Relaxed point defects in KNbS2 (P63/mmc)

Each is one defect in a periodic cell, named by the atoms that it adds and removes. Nearby atoms may have rearranged, and its site needn't be the most stable one. Unless it was free, the lattice is the bulk crystal's, which may come from another functional.

One Nb vacancy (K18Nb17S36, charge +1), relaxed in r2SCAN:
71
Lattice="10.4339 0 0 5.217 9.0361 0 0 0 15.3328" pbc="T T T"
K 5.212 3.017 0
K 3.476 6.018 0.004
K 6.953 6.024 0.006
K 12.168 9.032 0.04
K 10.441 6.062 0.056
K 8.722 9.027 0.059
S 3.47 2.015 2.307
S 6.957 2.014 2.306
S 10.429 2.005 2.308
S 5.215 5.016 2.306
S 8.69 5.011 2.306
S 12.172 5.007 2.306
S 6.947 8.03 2.307
S 10.437 8.035 2.327
S 13.918 8.03 2.306
Nb 1.738 1.007 3.831
Nb 5.218 1.02 3.833
Nb 8.697 1.007 3.832
Nb 3.479 4.019 3.832
Nb 6.957 4.02 3.832
Nb 10.435 4.016 3.832
Nb 5.219 7.03 3.831
Nb 8.693 7.029 3.832
Nb 12.184 7.025 3.83
S 10.436 8.036 5.336
S 3.466 2.016 5.357
S 6.958 2.016 5.357
S 10.429 2.005 5.355
S 5.212 5.021 5.356
S 8.689 5.014 5.356
S 12.174 5.011 5.356
S 6.946 8.032 5.357
S 13.916 8.03 5.357
K 6.947 0.001 7.624
K 10.437 6.059 7.602
K 8.727 9.03 7.61
K 10.437 0.025 7.706
K 5.21 3.015 7.66
K 8.719 3.001 7.709
K 12.132 2.993 7.715
K 3.477 6.018 7.663
K 6.955 6.022 7.657
S 8.716 7.046 9.949
S 1.847 0.935 9.961
S 5.23 0.987 9.965
S 8.632 0.965 9.972
S 3.443 3.993 10.003
S 6.976 4.005 9.998
S 10.427 4.166 9.953
S 5.219 7.051 9.995
S 12.162 7.052 9.961
Nb 3.505 1.911 11.501
Nb 6.937 1.934 11.506
Nb 5.21 5.015 11.498
Nb 8.724 5.104 11.499
Nb 12.104 5.097 11.496
Nb 7.037 8.02 11.497
Nb 10.438 8.037 11.498
Nb 13.841 8.052 11.489
S 1.853 0.931 13.041
S 5.228 0.985 13.034
S 8.629 0.97 13.024
S 3.439 4 12.993
S 6.978 4.008 13
S 10.428 4.158 13.037
S 8.716 7.045 13.047
S 5.216 7.05 12.998
S 12.164 7.053 13.032
K 10.434 0.024 15.289
K 8.721 3.003 15.288
K 12.135 2.991 15.282

One Nb vacancy (K18Nb17S36, charge -1, atomic moments summing to 1.6 μB), relaxed in r2SCAN:
71
Lattice="10.4339 0 0 5.217 9.0361 0 0 0 15.3328" pbc="T T T"
K 10.439 6.053 0.02
K 8.719 9.031 0.017
K 12.159 9.031 0.005
S 3.467 2.014 2.298
S 6.956 2.012 2.298
S 10.43 2.006 2.299
S 5.214 5.018 2.298
S 8.688 5.011 2.298
S 12.172 5.008 2.298
S 6.945 8.03 2.299
S 10.432 8.033 2.316
S 13.915 8.031 2.299
Nb 1.737 1.006 3.832
Nb 5.216 1.016 3.832
Nb 8.696 1.007 3.832
Nb 3.478 4.017 3.832
Nb 6.955 4.018 3.832
Nb 10.433 4.015 3.832
Nb 5.216 7.029 3.832
Nb 8.689 7.026 3.832
Nb 12.18 7.024 3.832
S 10.433 8.033 5.347
S 3.467 2.014 5.365
S 6.956 2.013 5.365
S 10.43 2.006 5.364
S 5.213 5.019 5.365
S 8.687 5.012 5.365
S 12.172 5.009 5.365
S 6.945 8.03 5.365
S 13.915 8.031 5.365
K 10.438 6.053 7.643
K 8.719 9.031 7.646
K 10.435 0.03 7.741
K 5.216 3.015 7.689
K 8.722 3 7.743
K 3.478 6.025 7.689
K 6.959 6.027 7.695
K 12.159 9.031 7.658
K 12.141 2.996 7.759
S 1.827 0.949 9.964
S 5.223 0.995 9.964
S 8.628 0.966 9.965
S 3.464 4.01 9.99
S 6.976 4.005 9.99
S 10.429 4.129 9.963
S 8.718 7.046 9.956
S 12.164 7.044 9.961
S 5.216 7.053 9.99
Nb 3.499 1.946 11.498
Nb 6.937 1.946 11.498
Nb 5.219 5.021 11.498
Nb 8.732 5.088 11.498
Nb 12.129 5.076 11.498
Nb 7.029 8.032 11.498
Nb 10.439 8.038 11.498
Nb 13.847 8.044 11.498
S 1.827 0.949 13.033
S 5.223 0.995 13.032
S 8.628 0.966 13.031
S 3.464 4.01 13.006
S 6.977 4.005 13.006
S 10.43 4.129 13.032
S 8.718 7.045 13.04
S 12.164 7.043 13.034
S 5.216 7.053 13.006
K 12.141 2.996 15.237
K 10.435 0.03 15.255
K 5.216 3.016 15.307
K 8.723 2.999 15.252
K 3.478 6.025 15.307
K 6.959 6.027 15.301

One Nb vacancy (K18Nb17S36, charge -3), relaxed in r2SCAN:
71
Lattice="10.4339 0 0 5.217 9.0361 0 0 0 15.3328" pbc="T T T"
S 3.468 2.014 2.295
S 6.957 2.011 2.295
S 10.431 2.007 2.296
S 5.214 5.02 2.294
S 8.687 5.011 2.295
S 12.173 5.01 2.295
S 6.944 8.031 2.296
S 10.431 8.031 2.312
S 13.913 8.033 2.295
Nb 1.737 1.006 3.831
Nb 5.216 1.013 3.831
Nb 8.698 1.007 3.832
Nb 3.479 4.018 3.832
Nb 6.955 4.017 3.832
Nb 10.434 4.016 3.832
Nb 5.216 7.03 3.831
Nb 8.688 7.025 3.832
Nb 12.179 7.025 3.832
S 3.469 2.013 5.368
S 6.957 2.01 5.368
S 10.432 2.007 5.368
S 5.215 5.02 5.369
S 8.687 5.01 5.367
S 12.173 5.009 5.368
S 6.944 8.03 5.368
S 10.431 8.031 5.351
S 13.914 8.032 5.368
K 5.22 3.016 7.74
K 10.44 6.048 7.698
K 13.912 6.032 7.742
K 8.72 9.035 7.702
K 12.15 9.028 7.713
K 10.435 0.038 7.804
K 8.726 2.996 7.806
K 12.144 2.998 7.821
K 6.968 6.034 7.754
S 1.807 0.955 9.972
S 5.213 1.005 9.965
S 8.625 0.962 9.968
S 3.481 4.021 9.976
S 6.974 4.009 9.983
S 10.427 4.106 9.971
S 8.722 7.044 9.956
S 12.164 7.03 9.96
S 5.218 7.053 9.985
Nb 3.492 1.986 11.498
Nb 6.925 1.967 11.499
Nb 5.224 5.026 11.497
Nb 8.713 5.087 11.498
Nb 12.16 5.052 11.498
Nb 7.026 8.012 11.498
Nb 10.434 8.034 11.498
Nb 13.852 8.022 11.497
S 1.808 0.953 13.025
S 5.213 1.005 13.032
S 8.625 0.961 13.028
S 3.481 4.022 13.02
S 6.974 4.009 13.013
S 10.427 4.104 13.023
S 8.722 7.044 13.04
S 12.164 7.03 13.035
S 5.218 7.053 13.01
K 10.435 0.037 15.193
K 8.728 2.996 15.189
K 12.146 2.997 15.176
K 6.968 6.034 15.243
K 5.22 3.016 15.255
K 10.441 6.048 15.296
K 13.912 6.032 15.253
K 8.72 9.034 15.294
K 12.149 9.028 15.284

One Nb vacancy (K18Nb17S36, charge -5), relaxed in r2SCAN:
71
Lattice="10.4339 0 0 5.217 9.0361 0 0 0 15.3328" pbc="T T T"
S 3.471 2.012 2.297
S 6.956 2.012 2.297
S 10.431 2.007 2.298
S 5.213 5.02 2.293
S 8.685 5.01 2.297
S 12.173 5.011 2.296
S 6.942 8.031 2.298
S 10.429 8.03 2.315
S 13.916 8.032 2.296
Nb 1.741 1.009 3.831
Nb 5.22 1.015 3.832
Nb 8.699 1.009 3.832
Nb 3.482 4.02 3.832
Nb 6.954 4.017 3.831
Nb 10.437 4.018 3.831
Nb 5.216 7.028 3.832
Nb 8.688 7.026 3.831
Nb 12.183 7.027 3.831
S 10.43 8.029 5.348
S 3.47 2.013 5.367
S 6.957 2.011 5.367
S 10.431 2.007 5.365
S 5.214 5.018 5.37
S 8.686 5.009 5.365
S 12.173 5.012 5.366
S 6.942 8.03 5.366
S 13.916 8.031 5.366
K 5.221 3.013 7.748
K 10.434 6.047 7.707
K 13.91 6.032 7.746
K 8.715 9.027 7.705
K 12.159 9.029 7.703
K 10.433 0.037 7.803
K 8.725 2.997 7.802
K 12.147 2.999 7.806
K 6.969 6.034 7.751
S 5.222 0.999 9.947
S 1.796 0.97 9.955
S 8.641 0.975 9.953
S 3.475 4.018 9.973
S 6.969 4.018 9.978
S 10.432 4.084 9.959
S 5.222 7.043 9.979
S 8.714 7.04 9.965
S 12.167 7.037 9.951
Nb 3.508 1.975 11.498
Nb 6.916 1.976 11.498
Nb 5.217 5.021 11.498
Nb 8.712 5.066 11.498
Nb 12.157 5.062 11.498
Nb 7.006 8.024 11.498
Nb 10.439 8.039 11.498
Nb 13.861 8.016 11.497
S 1.794 0.972 13.037
S 5.22 1.001 13.049
S 8.641 0.974 13.042
S 3.475 4.017 13.023
S 6.969 4.018 13.019
S 10.432 4.085 13.04
S 5.222 7.044 13.017
S 8.712 7.042 13.032
S 12.166 7.04 13.045
K 10.434 0.037 15.194
K 8.724 2.996 15.193
K 12.147 2.999 15.191
K 6.968 6.035 15.245
K 13.911 6.032 15.247
K 5.22 3.014 15.251
K 10.435 6.049 15.29
K 8.713 9.028 15.288
K 12.158 9.031 15.292

One Nb vacancy (K18Nb17S36, charge -4, atomic moments summing to 0.9 μB), relaxed in r2SCAN:
71
Lattice="10.4339 0 0 5.217 9.0361 0 0 0 15.3328" pbc="T T T"
S 3.466 2.013 2.295
S 6.956 2.011 2.296
S 10.434 2.009 2.298
S 5.217 5.022 2.295
S 8.684 5.009 2.295
S 12.173 5.009 2.296
S 6.943 8.031 2.297
S 10.434 8.033 2.315
S 13.912 8.032 2.294
Nb 1.738 1.005 3.832
Nb 5.214 1.018 3.832
Nb 8.701 1.007 3.831
Nb 3.483 4.018 3.832
Nb 6.955 4.015 3.832
Nb 10.432 4.02 3.831
Nb 5.214 7.032 3.831
Nb 8.69 7.024 3.832
Nb 12.182 7.023 3.831
S 10.434 8.032 5.348
S 3.466 2.012 5.369
S 6.957 2.01 5.367
S 10.434 2.009 5.365
S 5.218 5.021 5.368
S 8.684 5.009 5.368
S 12.173 5.009 5.366
S 6.943 8.03 5.367
S 13.912 8.031 5.368
K 5.22 3.014 7.738
K 6.969 6.034 7.749
K 10.438 6.047 7.696
K 13.911 6.031 7.739
K 8.718 9.031 7.698
K 12.154 9.029 7.706
K 10.434 0.037 7.799
K 8.725 2.996 7.801
K 12.145 2.999 7.813
S 1.804 0.96 9.962
S 5.217 1.003 9.956
S 8.631 0.967 9.961
S 3.48 4.02 9.973
S 6.971 4.013 9.98
S 10.428 4.097 9.963
S 5.22 7.049 9.982
S 8.719 7.042 9.958
S 12.165 7.032 9.956
Nb 3.499 1.983 11.498
Nb 6.921 1.972 11.499
Nb 5.221 5.024 11.498
Nb 8.711 5.078 11.498
Nb 12.16 5.055 11.498
Nb 7.019 8.017 11.498
Nb 10.436 8.036 11.498
Nb 13.855 8.019 11.498
S 1.804 0.96 13.033
S 5.216 1.003 13.04
S 8.631 0.966 13.035
S 3.48 4.02 13.022
S 6.971 4.014 13.017
S 10.429 4.097 13.033
S 5.22 7.049 13.013
S 8.719 7.043 13.038
S 12.165 7.033 13.04
K 10.434 0.037 15.198
K 8.726 2.996 15.194
K 12.146 2.998 15.184
K 6.968 6.035 15.247
K 5.22 3.015 15.258
K 10.438 6.048 15.3
K 13.911 6.032 15.255
K 8.717 9.031 15.298
K 12.152 9.03 15.29

One S vacancy (K18Nb18S35, charge -2), loosely relaxed in r2SCAN:
71
Lattice="10.4339 0 0 5.217 9.0361 0 0 0 15.3328" pbc="T T T"
K 6.931 5.999 0.044
K 10.42 6.026 0.037
K 13.893 6.007 0.049
K 8.688 9.013 0.033
K 12.182 9.031 0.038
K 10.447 0.056 0.077
K 5.209 2.984 0.061
K 8.759 2.996 0.09
K 12.085 2.966 0.132
S 3.422 1.973 2.29
S 7.02 2.013 2.284
S 5.195 4.999 2.301
S 8.694 5.009 2.287
S 12.125 5.001 2.294
S 6.93 8.018 2.271
S 10.438 8.037 2.29
S 13.956 8.041 2.265
Nb 1.678 0.924 3.825
Nb 5.232 1.014 3.814
Nb 8.825 1.009 3.776
Nb 3.446 4.004 3.82
Nb 6.965 4.043 3.825
Nb 5.231 7.018 3.825
Nb 8.686 7.033 3.818
Nb 12.19 7.044 3.818
Nb 10.381 4.075 3.866
S 3.464 1.986 5.346
S 7.003 2.001 5.338
S 10.458 2.043 5.298
S 10.446 8.049 5.338
S 13.922 8.059 5.35
S 5.199 5.007 5.354
S 12.175 5.047 5.362
S 8.67 5.052 5.373
S 6.963 8.021 5.365
K 6.963 0.009 7.615
K 10.441 0.037 7.589
K 1.744 3.022 7.59
K 5.227 2.998 7.601
K 8.721 3.017 7.592
K 6.925 6.016 7.637
K 10.432 6.037 7.611
K 13.918 6.038 7.62
K 8.701 9.032 7.618
S 1.744 1.012 9.964
S 5.223 1.009 9.965
S 8.701 1.013 9.964
S 3.489 4.022 9.97
S 6.958 4.017 9.974
S 10.441 4.023 9.965
S 5.217 7.037 9.976
S 8.694 7.031 9.967
S 12.178 7.035 9.966
Nb 3.48 2.01 11.5
Nb 6.958 2.006 11.502
Nb 10.435 2.01 11.498
Nb 5.216 5.019 11.517
Nb 8.695 5.017 11.503
Nb 12.178 5.018 11.501
Nb 6.953 8.036 11.503
Nb 10.431 8.032 11.499
Nb 13.91 8.04 11.502
S 1.744 1.015 13.035
S 5.221 1.003 13.031
S 8.704 1.013 13.036
S 3.469 4.006 13.05
S 6.969 4.007 13.046
S 10.444 4.017 13.036
S 5.216 7.044 13.045
S 8.695 7.028 13.028
S 12.174 7.031 13.029

One interstitial K atom (K19Nb18S36, charge +1), loosely relaxed in r2SCAN:
73
Lattice="10.4339 0 0 5.217 9.0361 0 0 0 15.3328" pbc="T T T"
K 5.238 3.025 0.012
K 8.676 3.024 0.012
K 6.955 6.005 0.013
K 6.953 0.053 0.088
K 3.523 5.997 0.088
K 10.385 5.998 0.087
K 1.732 1.004 0.553
S 8.679 5.012 2.349
S 3.519 2.032 2.371
S 6.951 2.016 2.351
S 10.381 2.032 2.373
S 5.221 5.012 2.351
S 12.167 5.024 2.359
S 6.95 7.976 2.372
S 10.434 8.026 2.359
S 13.899 8.026 2.36
Nb 1.738 1.006 3.897
Nb 5.23 1.004 3.885
Nb 8.677 1.003 3.886
Nb 3.484 4.03 3.885
Nb 6.955 4.017 3.884
Nb 10.423 4.03 3.885
Nb 5.206 7.016 3.885
Nb 8.7 7.015 3.885
Nb 12.169 7.027 3.887
S 3.481 2.01 5.399
S 6.951 2.008 5.409
S 10.421 2.009 5.4
S 5.214 5.017 5.409
S 8.688 5.017 5.409
S 12.167 5.02 5.405
S 6.95 8.022 5.399
S 10.431 8.027 5.405
S 13.901 8.026 5.405
K 0.007 0.006 7.667
K 3.468 0.007 7.666
K 1.738 3.003 7.666
K 5.204 3.006 7.678
K 8.706 3.007 7.677
K 6.955 6.04 7.676
K 10.438 6.028 7.689
K 13.906 6.028 7.689
K 12.172 9.032 7.689
S 6.959 4.021 9.902
S 1.745 1.011 9.967
S 5.209 0.993 9.952
S 8.711 0.994 9.951
S 3.462 4.019 9.952
S 10.457 4.019 9.951
S 12.176 7.033 9.998
S 5.214 7.051 9.951
S 8.706 7.051 9.951
Nb 6.957 2.031 11.433
Nb 5.235 5.013 11.432
Nb 8.679 5.013 11.434
Nb 3.484 2.013 11.479
Nb 10.43 2.012 11.478
Nb 12.173 5.027 11.504
Nb 6.956 8.03 11.478
Nb 10.439 8.031 11.504
Nb 13.906 8.03 11.502
S 1.744 1.01 13.018
S 5.274 1.057 12.977
S 8.647 1.056 12.975
S 3.551 4.043 12.977
S 6.96 4.022 12.976
S 10.369 4.042 12.977
S 5.236 6.965 12.975
S 8.683 6.964 12.976
S 12.177 7.034 13.086
K 12.176 3.563 15.087
K 9.169 8.767 15.089
K 15.167 8.759 15.09

One interstitial Nb atom (K18Nb19S36, charge +1), loosely relaxed in r2SCAN:
73
Lattice="10.4339 0 0 5.217 9.0361 0 0 0 15.3328" pbc="T T T"
S 3.676 2.115 2.155
S 6.849 2.123 2.165
S 5.258 4.859 2.165
S 10.467 2.015 2.314
S 8.747 5.045 2.299
S 12.199 5.024 2.308
S 10.478 8.037 2.313
S 13.952 8.046 2.308
S 7.002 8.056 2.307
Nb 0.044 0.006 3.832
Nb 5.27 1.073 3.843
Nb 2.232 1.251 3.837
Nb 8.309 1.281 3.834
Nb 3.56 4.002 3.832
Nb 6.974 4.027 3.833
Nb 10.467 4.053 3.835
Nb 5.238 6.546 3.832
Nb 8.758 7.032 3.834
Nb 12.194 7.018 3.833
S 10.472 2.013 5.358
S 8.746 5.044 5.369
S 12.199 5.025 5.358
S 6.997 8.045 5.36
S 10.479 8.027 5.357
S 13.951 8.045 5.358
S 3.68 2.111 5.508
S 6.853 2.126 5.501
S 5.258 4.86 5.501
K 0.045 0.015 7.719
K 3.53 0.006 7.698
K 6.996 0.015 7.694
K 1.783 3.032 7.702
K 8.749 3.041 7.704
K 3.513 6.038 7.699
K 7.01 6.039 7.708
K 10.485 6.048 7.692
K 5.269 3.029 7.896
S 1.794 1.023 9.973
S 5.271 0.997 9.988
S 8.747 1.026 9.972
S 3.511 4.049 9.988
S 7.033 4.049 9.99
S 10.49 4.037 9.972
S 5.27 7.045 9.974
S 8.749 7.048 9.972
S 12.228 7.052 9.97
Nb 3.525 2.022 11.498
Nb 7.009 2.024 11.499
Nb 10.485 2.024 11.498
Nb 5.268 5.038 11.5
Nb 8.759 5.044 11.5
Nb 12.213 5.047 11.497
Nb 7.004 8.048 11.499
Nb 10.486 8.034 11.498
Nb 13.964 8.051 11.498
S 1.794 1.024 13.024
S 5.271 0.998 13.009
S 8.748 1.026 13.023
S 3.508 4.049 13.008
S 7.032 4.049 13.012
S 10.494 4.036 13.025
S 5.27 7.046 13.024
S 8.748 7.049 13.026
S 12.229 7.052 13.026
K 5.261 3.028 15.102
K 0.046 0.017 15.281
K 3.534 0.008 15.298
K 6.998 0.016 15.303
K 1.784 3.027 15.302
K 8.755 3.041 15.291
K 3.513 6.036 15.298
K 7.01 6.044 15.297
K 10.486 6.046 15.302

One interstitial Nb atom (K18Nb19S36, charge -1), loosely relaxed in r2SCAN:
73
Lattice="10.4339 0 0 5.217 9.0361 0 0 0 15.3328" pbc="T T T"
K 0.106 0.027 0.021
K 7.067 0.01 0.012
K 1.735 3.003 0.036
K 13.933 6.068 0.055
K 8.784 9.024 0.054
S 6.917 2.093 2.124
S 3.621 2.067 2.192
S 10.254 2.108 2.201
S 5.235 4.901 2.24
S 10.611 7.9 2.203
S 8.732 4.996 2.262
S 12.231 4.98 2.304
S 7.061 7.898 2.27
S 14.079 8.081 2.338
Nb 5.382 0.866 3.651
Nb 0.514 0.387 3.816
Nb 8.46 1.252 3.809
Nb 6.954 3.976 3.806
Nb 10.441 4.059 3.813
Nb 5.352 6.763 3.811
Nb 8.853 6.95 3.8
Nb 12.309 7 3.795
Nb 3.538 3.993 3.871
Nb 2.777 0.909 4.112
S 8.725 5 5.347
S 12.18 5.038 5.329
S 10.578 8 5.321
S 14.069 8.081 5.304
S 6.771 2.027 5.39
S 10.188 2.117 5.431
S 5.284 4.926 5.413
S 7.129 7.86 5.399
S 3.402 2.368 5.844
K 0.135 0.031 7.613
K 3.593 0.047 7.642
K 7.06 0 7.598
K 3.497 6.01 7.578
K 10.428 6.06 7.62
K 8.557 3.043 7.681
K 6.982 6.001 7.707
K 11.933 3.116 7.783
K 5.293 3.079 7.858
S 1.784 1.031 9.973
S 5.267 1.012 9.984
S 8.737 1.031 9.956
S 3.47 4.056 9.977
S 6.99 4.068 10.027
S 10.388 4.077 10.006
S 5.233 7.059 9.959
S 8.716 7.062 9.982
S 12.193 7.054 9.953
Nb 3.509 2.035 11.501
Nb 6.991 2.025 11.505
Nb 10.463 2.03 11.495
Nb 5.212 5.057 11.504
Nb 8.702 5.069 11.539
Nb 12.174 5.055 11.495
Nb 10.459 8.049 11.504
Nb 6.973 8.061 11.503
Nb 13.932 8.057 11.487
S 1.784 1.034 13.028
S 5.256 1.013 13.026
S 8.742 1.017 13.017
S 6.954 4.049 13.021
S 10.464 4.033 13.026
S 3.467 4.06 13.025
S 5.229 7.063 13.029
S 8.714 7.076 13.049
S 12.204 7.056 13.024
K 5.197 3.031 15.213
K 8.674 3.058 15.232
K 6.962 5.99 15.327
K 10.474 5.97 15.305

One interstitial Nb atom (K18Nb19S36, charge -3), loosely relaxed in r2SCAN:
73
Lattice="10.4339 0 0 5.217 9.0361 0 0 0 15.3328" pbc="T T T"
K 5.212 3.011 0.094
K 8.728 3.027 0.101
K 12.139 2.966 0.052
K 6.989 6.035 0.099
K 10.627 6.136 0.119
K 8.637 9.027 0.057
S 13.406 7.741 1.291
S 10.429 1.949 2.299
S 3.503 2.022 2.319
S 8.711 5.026 2.337
S 12.217 4.965 2.319
S 6.898 8.05 2.294
S 10.411 8.096 2.321
S 6.935 2.107 2.392
S 5.291 4.952 2.391
Nb 14.879 8.592 2.909
Nb 12.463 7.195 3.597
Nb 1.809 1.039 3.858
Nb 5.226 1.07 3.893
Nb 3.536 3.994 3.892
Nb 10.446 4.007 3.864
Nb 8.685 7.044 3.861
Nb 6.96 4.019 3.987
Nb 8.55 1.449 4.111
Nb 5.526 6.683 4.107
S 14.093 8.135 5.204
S 12.205 5.173 5.288
S 10.583 7.982 5.282
S 3.471 2.006 5.422
S 8.769 5.063 5.404
S 10.544 2.119 5.471
S 7.107 8.067 5.477
S 6.759 2.082 5.618
S 5.181 4.814 5.617
K 13.916 6.143 7.548
K 12.276 8.982 7.547
K 0.051 0.026 7.569
K 8.693 3.034 7.609
K 12.229 3.146 7.603
K 6.972 6.005 7.61
K 10.457 6.042 7.604
K 8.839 9.021 7.602
K 5.117 2.956 7.836
S 5.258 0.941 9.924
S 1.718 0.994 9.878
S 8.696 1.009 9.924
S 3.444 4.084 9.923
S 5.222 7.026 9.923
S 12.178 7.033 9.94
S 6.975 4.027 9.958
S 10.421 4.038 9.951
S 8.707 7.008 9.95
Nb 3.457 1.998 11.36
Nb 6.941 2.01 11.458
Nb 10.431 2.011 11.45
Nb 5.212 5.004 11.458
Nb 8.686 5.018 11.502
Nb 12.156 5.031 11.477
Nb 6.96 8.026 11.45
Nb 10.433 8.009 11.478
Nb 13.914 8.03 11.461
S 1.773 1.023 12.939
S 5.123 1.039 12.925
S 3.464 3.919 12.925
S 8.682 1.031 12.968
S 6.938 4.004 13.031
S 10.439 4.018 13.029
S 5.235 7.002 12.967
S 8.698 7.034 13.03
S 12.2 7.045 13.006
K 15.63 9.022 15.078
K 6.69 0.369 15.167
K 3.661 5.611 15.168

One interstitial Nb atom (K18Nb19S36, charge -2, atomic moments summing to 0.8 μB), loosely relaxed in r2SCAN:
73
Lattice="10.4339 0 0 5.217 9.0361 0 0 0 15.3328" pbc="T T T"
K 12.154 2.985 0.037
K 8.663 9.034 0.036
K 5.223 3.011 0.098
K 8.738 3.028 0.118
K 6.992 6.054 0.118
K 10.625 6.133 0.124
S 13.201 7.617 1.45
S 10.46 1.944 2.321
S 3.483 2.011 2.306
S 8.696 5.02 2.336
S 6.914 8.084 2.316
S 6.938 2.049 2.356
S 12.176 4.905 2.352
S 5.251 4.978 2.356
S 10.34 8.091 2.351
Nb 14.861 8.582 2.736
Nb 12.192 7.036 3.708
Nb 1.815 1.042 3.889
Nb 5.194 1.059 3.88
Nb 3.514 3.972 3.879
Nb 6.921 3.991 3.938
Nb 10.452 4.006 3.898
Nb 8.696 7.051 3.896
Nb 8.611 1.444 4.078
Nb 5.559 6.737 4.074
S 14.03 8.095 5.097
S 3.483 2.013 5.437
S 8.727 5.04 5.428
S 12.202 5.075 5.353
S 10.502 8.028 5.351
S 10.554 2.097 5.489
S 7.094 8.088 5.493
S 6.785 2.062 5.568
S 5.185 4.845 5.565
K 13.925 6.155 7.532
K 12.296 8.98 7.534
K 8.694 3.026 7.632
K 6.967 6.017 7.634
K 10.454 6.037 7.624
K 15.644 9.031 7.555
K 3.59 0.004 7.659
K 1.795 3.104 7.662
K 5.164 2.984 7.82
S 1.722 0.996 9.877
S 5.282 0.96 9.921
S 8.711 1.02 9.927
S 3.47 4.096 9.921
S 5.236 7.038 9.925
S 12.198 7.044 9.941
S 6.996 4.041 9.964
S 10.437 4.052 9.958
S 8.726 7.017 9.957
Nb 3.474 2.006 11.358
Nb 10.454 2.031 11.448
Nb 6.984 8.04 11.447
Nb 6.96 2.027 11.459
Nb 5.234 5.016 11.458
Nb 8.708 5.029 11.508
Nb 12.177 5.043 11.478
Nb 10.455 8.026 11.478
Nb 13.934 8.046 11.46
S 1.796 1.039 12.938
S 5.139 1.058 12.923
S 3.484 3.924 12.922
S 8.709 1.059 12.955
S 6.957 4.02 13.038
S 10.457 4.03 13.032
S 5.27 7.017 12.955
S 8.717 7.044 13.032
S 12.216 7.054 13.009
K 0.01 0.009 15.029
K 6.796 0.336 15.085
K 3.7 5.714 15.087

One interstitial S atom (K18Nb18S37, charge +2), loosely relaxed in r2SCAN:
73
Lattice="10.4339 0 0 5.217 9.0361 0 0 0 15.3328" pbc="T T T"
K 3.464 0.023 0.009
K 6.97 0.023 0.01
K 10.435 6.061 0.002
S 9.436 2.096 2.15
S 11.449 2.104 2.167
S 5.215 5.013 2.321
S 8.637 5.053 2.295
S 12.221 5.062 2.299
S 3.637 1.955 2.387
S 6.797 1.959 2.385
S 6.987 7.963 2.367
S 10.427 7.992 2.375
S 13.874 7.968 2.363
Nb 10.426 3.989 3.702
Nb 3.53 4.005 3.869
Nb 6.908 4.006 3.87
Nb 5.216 6.997 3.874
Nb 8.702 6.957 3.888
Nb 12.159 6.972 3.889
Nb 1.937 0.827 3.96
Nb 8.509 0.84 3.959
Nb 5.22 0.921 3.97
S 10.431 1.921 5.243
S 8.715 4.916 5.348
S 12.137 4.918 5.336
S 5.216 5.008 5.399
S 3.52 2.007 5.462
S 6.915 2.009 5.461
S 6.972 7.905 5.458
S 10.427 7.925 5.452
S 13.891 7.911 5.452
K 10.434 0.021 7.671
K 8.744 2.971 7.679
K 12.132 2.975 7.675
K 6.984 5.972 7.725
K 10.434 5.979 7.716
K 13.881 5.973 7.716
K 8.706 9.031 7.728
K 12.164 9.029 7.726
K 5.22 3.026 7.753
S 5.221 7.085 9.938
S 1.742 1.03 9.981
S 5.221 1.017 9.995
S 8.7 1.028 9.981
S 3.463 4.019 9.952
S 6.982 4.018 9.953
S 10.439 4.03 9.972
S 8.709 7.057 9.979
S 12.168 7.057 9.979
Nb 5.217 5.07 11.423
Nb 3.481 2.027 11.497
Nb 6.951 2.025 11.497
Nb 10.434 2.028 11.498
Nb 12.182 5.05 11.477
Nb 8.687 5.051 11.477
Nb 6.959 8.056 11.488
Nb 10.434 8.052 11.51
Nb 13.909 8.055 11.487
S 1.745 1.021 13.019
S 5.221 1.029 13.036
S 8.696 1.018 13.018
S 3.547 4.088 12.953
S 6.895 4.088 12.952
S 10.439 4.079 12.974
S 5.22 7.06 12.989
S 8.694 7.052 13.024
S 12.184 7.051 13.024
K 1.848 3.2 15.023
K 8.591 3.195 15.018
K 10.435 0.042 15.32
K 5.219 3.042 15.294
K 3.513 6.077 15.294
K 6.923 6.076 15.289

One interstitial S atom (K18Nb18S37, charge -2), relaxed in r2SCAN:
73
Lattice="10.4339 0 0 5.217 9.0361 0 0 0 15.3328" pbc="T T T"
K 5.221 2.822 0.003
K 10.43 6.138 0.013
K 8.314 8.954 0.067
K 12.556 8.956 0.06
K 2.128 3.344 0.194
K 8.332 3.307 0.199
S 5.231 8.276 0.157
S 3.469 1.957 2.393
S 6.946 1.952 2.395
S 10.427 2.008 2.431
S 5.208 4.989 2.362
S 8.704 5.079 2.419
S 12.145 5.083 2.42
S 10.425 8.042 2.392
S 6.957 7.978 2.509
S 13.889 7.971 2.509
Nb 1.729 0.972 3.944
Nb 5.211 0.991 3.933
Nb 8.695 0.97 3.943
Nb 3.469 3.999 3.905
Nb 6.954 3.996 3.903
Nb 10.427 4.013 3.942
Nb 5.212 6.991 3.97
Nb 8.7 7.036 3.989
Nb 12.153 7.037 3.991
S 3.467 1.999 5.444
S 6.952 1.997 5.443
S 5.209 4.958 5.436
S 10.424 1.995 5.453
S 8.68 4.991 5.454
S 12.171 4.99 5.455
S 6.941 8.013 5.501
S 13.911 8.012 5.5
S 10.425 8.05 5.487
K 10.434 0.007 7.69
K 5.219 2.969 7.701
K 8.706 2.994 7.684
K 12.16 2.994 7.683
K 3.476 5.984 7.674
K 6.954 5.984 7.674
K 10.432 6.003 7.668
K 8.688 9.016 7.697
K 12.183 9.013 7.697
S 5.229 0.948 9.926
S 1.757 0.991 9.905
S 8.695 0.991 9.908
S 3.471 3.992 9.915
S 6.98 3.989 9.917
S 10.442 4.014 9.946
S 5.224 7.009 9.864
S 8.712 6.986 9.929
S 12.168 6.986 9.931
Nb 3.516 1.978 11.423
Nb 6.937 1.979 11.429
Nb 10.441 1.991 11.425
Nb 5.225 5.002 11.388
Nb 6.954 7.992 11.413
Nb 13.922 7.991 11.414
Nb 8.695 4.993 11.469
Nb 12.183 4.992 11.468
Nb 10.437 7.988 11.462
S 1.807 0.982 12.888
S 8.656 0.98 12.896
S 5.223 6.98 12.868
S 5.226 0.939 13.008
S 3.53 3.992 12.97
S 6.924 3.991 12.973
S 10.443 4.011 13.018
S 8.682 7.011 12.989
S 12.198 7.009 12.989
K 10.462 1.744 14.89
K 3.552 6.075 15.313
K 6.893 6.055 15.316
